Relaxed crystal structures

Cu3PdO4 (P2/c), relaxed in r2SCAN:
{"group": "P2/c", "cell": {"a": 6.65, "b": 4.101, "c": 6.703, "beta": 102.04}, "sites": [["Pd", "2a", 0, 0, 0], ["Cu", "2d", 0.5, 0, 0], ["Cu", "4g", 0.2517, 0.5137, 0.2464], ["O", "2e", 0, 0.2723, 0.25], ["O", "2f", 0.5, 0.7607, 0.25], ["O", "4g", 0.2577, 0.2623, 0.001]]}

Cu3ZnO4 (Pc), relaxed in r2SCAN:
{"group": "Pc", "cell": {"a": 7.664, "b": 3.345, "c": 6.313, "beta": 93.99}, "sites": [["Zn", "2a", 0.035, -0.0411, 0], ["Cu", "2a", 0.5305, 0.0008, -0.0154], ["Cu", "2a", 0.2863, 0.5043, 0.2383], ["Cu", "2a", 0.7784, 0.495, 0.732], ["O", "2a", 0.0315, 0.4065, 0.2282], ["O", "2a", 0.5322, 0.6609, 0.235], ["O", "2a", 0.2841, 0.1602, -0.0099], ["O", "2a", 0.7773, 0.8326, -0.0213]]}

Cu3PtO4 (P2/c), relaxed in r2SCAN:
{"group": "P2/c", "cell": {"a": 6.633, "b": 4.15, "c": 6.712, "beta": 101.85}, "sites": [["Cu", "2a", 0, 0, 0], ["Cu", "4g", 0.2496, 0.4782, 0.255], ["Pt", "2d", 0.5, 0, 0], ["O", "2e", 0, 0.2358, 0.25], ["O", "2f", 0.5, 0.7296, 0.25], ["O", "4g", 0.2433, 0.2623, 0.9975]]}

Cu3PdO4 (P42/m), relaxed in r2SCAN:
{"group": "P4_2/m", "cell": {"a": 5.485, "c": 5.541}, "sites": [["Pd", "2e", 0, 0, 0.25], ["Cu", "2c", 0, 0.5, 0], ["Cu", "4j", 0.4557, 0.2541, 0], ["O", "8k", 0.1929, 0.3193, 0.2357]]}

Cu3TiO4 (Pnnm), relaxed in r2SCAN:
{"group": "Pnnm", "cell": {"a": 11.17, "b": 5.694, "c": 2.94}, "sites": [["Cu", "2a", 0, 0, 0], ["Ti", "2d", 0, 0.5, 0.5], ["Cu", "4g", 0.2642, 0.3615, 0], ["O", "4g", 0.1032, 0.4029, 0], ["O", "4g", 0.4263, 0.322, 0]]}

Cu3MnO4 (Pnnm), relaxed in r2SCAN:
{"group": "Pnnm", "cell": {"a": 11.112, "b": 5.503, "c": 2.869}, "sites": [["Cu", "2a", 0, 0, 0], ["Mn", "2d", 0, 0.5, 0.5], ["Cu", "4g", 0.2605, 0.3519, 0], ["O", "4g", 0.0988, 0.391, 0], ["O", "4g", 0.4239, 0.3137, 0]]}

Cu3MnO4 (Pmma), relaxed in r2SCAN:
{"group": "Pmma", "cell": {"a": 11.276, "b": 2.877, "c": 5.4}, "sites": [["Cu", "2a", 0, 0, 0], ["Mn", "2d", 0, 0.5, 0.5], ["Cu", "2e", 0.25, 0, 0.3905], ["Cu", "2f", 0.25, 0.5, 0.8097], ["O", "4i", 0.0915, 0, 0.3736], ["O", "4j", 0.0842, 0.5, 0.8145]]}
